Relaxed structures: Fm-3m Al(111) on Pm-3m YB6(111)

13 cells of Al(111) on 3 of YB6(111), with [13-4] along [1-21]; the film is strained by −1.3% and −1.3% in the plane and +1.2% along its normal. The learned potential PET-MAD placed the film on the substrate, for up to three pairs of terminations. DFT then relaxed up to 6 Å on each side of the interface, with the rest of the substrate held and the rest of the film rigid, and the same atoms of each slab alone.

The interface (Al78B90Y15), relaxed in r2SCAN+rVV10:
183
Lattice="0 10.0083 0 -8.6675 -5.0042 0 0 0 38.4" pbc="T T F"
B -5.773 -0.926 7.33
B -6.577 0.457 7.333
B -4.974 0.461 7.327
B -0.799 0.457 7.333
B -8.662 4.079 7.33
B -2.884 4.079 7.33
B -7.863 5.465 7.327
B -3.688 5.461 7.333
B -2.085 5.465 7.327
Y -2.898 -1.667 7.916
Y -5.788 3.337 7.916
Y -0.009 3.337 7.916
B -6.632 -3.829 8.057
B -5.775 -2.352 8.056
B -7.81 1.173 8.058
B -3.743 1.175 8.057
B -2.031 1.173 8.058
B -8.664 2.652 8.056
B -2.886 2.652 8.056
B -4.92 6.177 8.058
B -0.854 6.179 8.057
B -6.638 -2.839 9.511
B -2.89 0.673 9.513
B -7.806 2.163 9.513
B -3.749 2.165 9.511
B -2.028 2.163 9.513
B -5.779 5.677 9.513
B -0.001 5.677 9.513
B -4.917 7.167 9.513
B -0.86 7.169 9.511
Y -8.665 -5.003 10.01
Y -5.776 0.001 10.01
Y -2.887 5.005 10.01
B -7.789 -2.175 10.449
B -4.9 2.829 10.449
B -2.011 7.834 10.449
B -3.769 -2.176 10.45
B -2.891 -0.655 10.45
B -6.658 2.829 10.45
B -0.88 2.829 10.45
B -5.78 4.349 10.45
B -0.002 4.349 10.45
B -7.8 -1.168 11.859
B -3.756 -1.168 11.859
B -5.778 2.334 11.86
B 0.001 2.334 11.86
B -6.645 3.837 11.859
B -4.91 3.836 11.859
B -0.866 3.837 11.859
B -2.888 7.338 11.86
B -2.021 8.84 11.859
Y -5.778 -3.336 12.314
Y -2.889 1.668 12.314
Y 0 6.672 12.314
B -6.654 -0.487 12.796
B -4.91 -0.49 12.807
B -5.784 1.015 12.816
B -0.01 0.998 12.81
B -7.812 4.489 12.795
B -3.748 4.498 12.807
B -2.007 4.503 12.813
B -2.873 6.006 12.796
B -0.878 9.496 12.815
B -5.8 -1.003 14.209
B -6.669 0.5 14.234
B -4.92 0.505 14.244
B -0.866 0.488 14.246
B -8.656 3.979 14.231
B -2.876 4.008 14.241
B -7.787 5.483 14.208
B -3.74 5.522 14.21
B -2.004 5.526 14.231
Y -2.893 -1.657 15.046
Y -5.771 3.327 15.024
Y -0.007 3.34 15.039
B -5.811 -2.338 15.138
B -6.621 6.132 15.137
B -4.89 6.202 15.136
B -7.808 1.147 15.228
B -2.016 1.149 15.213
B -3.773 1.17 15.212
B -8.639 2.675 15.229
B -2.874 2.682 15.208
B -0.879 6.189 15.23
B -6.672 -2.867 16.565
B -4.919 -2.802 16.568
B -2.904 0.643 16.621
B -3.77 2.195 16.616
B -1.994 2.173 16.617
B -5.732 5.655 16.565
B -7.755 2.169 16.674
B -0.015 5.641 16.678
B -0.884 7.212 16.675
Y -5.988 -0.143 16.892
Y -8.419 4.881 16.899
Y -2.898 5.247 16.886
B -7.813 -2.268 17.586
B -3.83 -2.123 17.595
B -5.685 4.375 17.6
B -8.64 -0.725 17.677
B -2.997 -0.639 17.679
B -0.845 2.759 17.664
B -6.589 2.873 17.674
B -4.84 2.897 17.675
B -2.085 7.864 17.674
Al -2.891 1.662 18.811
Al -1.749 -0.786 19.515
Al -4.508 -0.509 19.478
Al -0.205 1.365 19.456
Al -5.585 1.908 19.52
Al -1.316 3.878 19.52
Al -3.958 4.149 19.479
Al -6.729 -2.096 19.561
Al -7.783 0.385 19.584
Al -7.995 3.061 19.588
Al -6.386 5.225 19.576
Al -1.556 6.558 19.569
Al -4.235 6.856 19.564
Al -8.445 -2.532 21.836
Al -3.717 -1.456 21.828
Al -2.502 3.19 21.845
Al -5.151 3.926 21.843
Al -6.429 -0.67 21.875
Al -1.732 0.557 21.865
Al -4.398 1.204 21.853
Al -7.082 1.979 21.924
Al -7.766 4.728 21.876
Al -0.495 5.116 21.918
Al -3.115 5.883 21.868
Al -5.77 6.647 21.918
Al -1.068 7.852 21.92
Al -7.301 -3.758 24.213
Al -5.301 -1.833 24.213
Al -7.968 -1.064 24.213
Al -3.301 0.091 24.213
Al -5.968 0.861 24.213
Al -8.635 1.631 24.213
Al -1.3 2.016 24.213
Al -3.967 2.786 24.213
Al -6.634 3.556 24.213
Al -1.967 4.71 24.213
Al -4.634 5.48 24.213
Al -2.634 7.405 24.213
Al -0.634 9.33 24.213
Al -6.857 -2.218 26.538
Al -2.189 -1.063 26.538
Al -4.856 -0.294 26.538
Al -7.523 0.476 26.538
Al -0.189 0.861 26.538
Al -2.856 1.631 26.538
Al -5.523 2.401 26.538
Al -8.19 3.171 26.538
Al -0.856 3.556 26.538
Al -3.523 4.326 26.538
Al -6.19 5.095 26.538
Al -1.523 6.25 26.538
Al -4.19 7.02 26.538
Al -8.411 -2.606 28.855
Al -3.744 -1.452 28.855
Al -6.41 -0.682 28.855
Al -1.743 0.473 28.855
Al -4.41 1.243 28.855
Al -7.077 2.013 28.855
Al -2.41 3.168 28.855
Al -5.077 3.938 28.855
Al -7.744 4.707 28.855
Al -0.41 5.092 28.855
Al -3.077 5.862 28.855
Al -5.744 6.632 28.855
Al -1.077 7.787 28.855
Al -7.305 -3.763 31.191
Al -5.305 -1.838 31.191
Al -7.972 -1.068 31.191
Al -3.305 0.086 31.191
Al -5.972 0.856 31.191
Al -8.638 1.626 31.191
Al -1.304 2.011 31.191
Al -3.971 2.781 31.191
Al -6.638 3.551 31.191
Al -1.971 4.706 31.191
Al -4.638 5.476 31.191
Al -2.638 7.4 31.191
Al -0.638 9.325 31.191

The strained slab of Fm-3m Al(111) alone (Al78), relaxed in r2SCAN+rVV10:
78
Lattice="0 10.0083 0 -8.6675 -5.0042 0 0 0 25.6" pbc="T T F"
Al -6.914 -2.174 7
Al -2.247 -1.019 7
Al -4.914 -0.249 7
Al -7.581 0.521 7
Al -0.247 0.905 7
Al -2.914 1.675 7
Al -5.581 2.445 7
Al -8.248 3.215 7
Al -0.914 3.6 7
Al -3.581 4.37 7
Al -6.248 5.14 7
Al -1.581 6.295 7
Al -4.247 7.064 7
Al -5.787 -3.335 9.345
Al -8.454 -2.565 9.345
Al -3.787 -1.41 9.345
Al -6.454 -0.641 9.345
Al -1.787 0.514 9.345
Al -4.454 1.284 9.345
Al -7.12 2.054 9.345
Al -2.453 3.209 9.345
Al -5.12 3.979 9.345
Al -7.787 4.749 9.345
Al -0.453 5.133 9.345
Al -3.12 5.903 9.345
Al -1.12 7.828 9.345
Al -7.337 -3.718 11.638
Al -5.337 -1.793 11.638
Al -8.003 -1.023 11.638
Al -3.336 0.132 11.638
Al -6.003 0.901 11.638
Al -1.336 2.056 11.638
Al -4.003 2.826 11.638
Al -6.67 3.596 11.638
Al -2.003 4.751 11.638
Al -4.67 5.521 11.638
Al -0.003 6.676 11.638
Al -2.67 7.445 11.638
Al -0.669 9.37 11.638
Al -6.892 -2.178 13.962
Al -2.225 -1.023 13.962
Al -4.892 -0.253 13.962
Al -7.559 0.517 13.962
Al -0.225 0.901 13.962
Al -2.892 1.671 13.962
Al -5.559 2.441 13.962
Al -8.226 3.211 13.962
Al -0.892 3.596 13.962
Al -3.559 4.366 13.962
Al -6.226 5.136 13.962
Al -1.558 6.29 13.962
Al -4.225 7.06 13.962
Al -5.779 -3.336 16.279
Al -8.446 -2.566 16.279
Al -3.779 -1.411 16.279
Al -6.446 -0.641 16.279
Al -1.779 0.513 16.279
Al -4.446 1.283 16.279
Al -7.113 2.053 16.279
Al -2.446 3.208 16.279
Al -5.113 3.978 16.279
Al -7.78 4.748 16.279
Al -0.446 5.133 16.279
Al -3.112 5.902 16.279
Al -1.112 7.827 16.279
Al -7.341 -3.723 18.616
Al -5.34 -1.798 18.616
Al -8.007 -1.028 18.616
Al -3.34 0.127 18.616
Al -6.007 0.897 18.616
Al -1.34 2.051 18.616
Al -4.007 2.821 18.616
Al -6.674 3.591 18.616
Al -2.007 4.746 18.616
Al -4.674 5.516 18.616
Al -0.007 6.671 18.616
Al -2.674 7.441 18.616
Al -0.673 9.365 18.616
